Relaxed surfaces of SrBaLa2O4 (P4/mmm)

Miller indices refer to the conventional cell with roughly a = 5.2 Å, c = 5.2 Å. A slab's termination, or an adsorbate's site, needn't be the most stable one. Unless it was free, the lattice is the bulk crystal's, which may come from another functional.

A (001) slab (3 Ba, 6 La, 12 O and 3 Sr atoms), relaxed in r2SCAN with the first 8 atoms held:
24
Lattice="5.2411 0 0 0 5.2411 0 0 0 28.8778" pbc="T T F"
O 0 0 13.131
La 2.621 0 13.131
La 0 2.621 13.131
O 2.621 2.621 13.131
Sr 0 0 15.747
O 2.621 0 15.747
O 0 2.621 15.747
Ba 2.621 2.621 15.747
O 2.621 2.621 7.823
La 2.621 0 7.907
La 0 2.621 7.907
O 0 0 8.002
O 2.621 0 10.232
O 0 2.621 10.232
Sr 0 0 10.507
Ba 2.621 2.621 10.517
La 2.621 0 18.35
La 0 2.621 18.35
O 0 0 18.408
O 2.621 2.621 18.533
O 2.621 0 20.663
O 0 2.621 20.663
Sr 0 0 20.953
Ba 2.621 2.621 21.307

A (100) slab (3 Ba, 6 La, 12 O and 3 Sr atoms), relaxed in r2SCAN with the first 8 atoms held:
24
Lattice="5.2311 0 0 0 5.2411 0 0 0 28.9028" pbc="T T F"
Sr 0 0 13.141
O 2.616 0 13.141
O 0 2.621 13.141
La 2.616 2.621 13.141
O 0 0 15.762
La 2.616 0 15.762
Ba 0 2.621 15.762
O 2.616 2.621 15.762
O 0.271 2.619 7.848
Sr 0.033 5.239 7.847
La 2.561 2.621 7.976
O 2.614 5.232 8.081
O 2.619 2.618 10.398
O 5.221 5.24 10.431
Ba 5.229 2.619 10.535
La 2.633 5.24 10.537
Sr 5.222 0.01 18.347
O 2.623 0.011 18.426
La 2.629 2.629 18.36
O 5.183 2.628 18.537
O 2.571 2.74 20.778
O 0.225 5.237 20.821
La 2.531 5.224 20.833
Ba 5.206 2.622 21.345

A (102) slab (5 Ba, 10 La, 20 O and 5 Sr atoms), relaxed in r2SCAN with the first 12 atoms held:
40
Lattice="5.2411 0 0 0 11.715 0 0 0 27.5016" pbc="T T F"
O 0 3.504 12.581
La 2.621 3.504 12.581
Sr 0 9.361 12.581
O 2.621 9.361 12.581
La 0 1.159 13.751
O 2.621 1.159 13.751
O 0 7.017 13.751
Ba 2.621 7.017 13.751
Sr 0 4.672 14.921
O 2.621 4.672 14.921
O 0 10.529 14.921
La 2.621 10.529 14.921
La 2.621 0.56 7.9
O 0 0.308 8.322
Ba 2.621 4.671 8.621
La 0 9.78 8.621
O 2.621 10.256 8.917
O 0 4.466 9.442
O 2.621 2.065 9.588
Sr 0 2.141 10.06
O 0 8.209 10.384
La 2.621 8.164 10.402
O 2.621 5.717 11.195
La 0 5.775 11.274
Ba 2.621 11.683 11.378
O 0 0.1 11.775
La 0 8.246 16.055
O 2.621 8.314 16.122
Ba 2.621 2.333 16.248
O 0 2.592 16.541
O 2.621 11.487 16.991
Sr 0 11.648 17.303
O 0 5.87 17.412
La 2.621 6.04 17.369
O 0 9.286 18.153
O 2.621 3.915 18.291
La 0 3.661 18.548
Ba 2.621 9.769 18.885
O 2.621 7.294 19.248
Sr 0 7.308 19.654

A (112) slab (5 Ba, 10 La, 20 O and 5 Sr atoms), relaxed in r2SCAN with the first 12 atoms held:
40
Lattice="7.412 0 0 0 9.0721 0 0 0 26.4848" pbc="T T F"
O 1.853 1.502 12.174
O 5.559 1.502 12.174
La 1.853 6.038 12.174
La 5.559 6.038 12.174
O 0 4.525 13.242
O 3.706 4.525 13.242
Ba 0 9.061 13.242
Sr 3.706 9.061 13.242
La 1.853 3.011 14.311
La 5.559 3.011 14.311
O 1.853 7.547 14.311
O 5.559 7.547 14.311
La 5.629 1.817 7.815
Ba 7.397 5.547 8.531
Sr 3.698 5.422 8.61
O 5.692 3.57 9.074
O 3.961 1.024 9.173
O 7.277 1.072 9.303
O 5.447 6.255 9.89
La 1.893 9.02 9.896
O 1.793 4.691 10.163
La 5.569 8.597 10.211
Sr 7.406 2.883 10.988
Ba 3.758 2.956 10.966
O 0.302 7.538 11.056
O 3.409 7.67 11.267
O 3.409 1.379 15.218
O 0.302 1.511 15.429
Ba 3.758 6.093 15.519
Sr 7.406 6.166 15.497
La 5.569 0.452 16.274
O 1.793 4.358 16.322
La 1.893 0.029 16.589
O 5.447 2.794 16.595
O 7.277 7.977 17.182
O 3.961 8.025 17.311
O 5.692 5.479 17.41
Sr 3.698 3.627 17.875
Ba 7.397 3.503 17.954
La 5.629 7.232 18.67
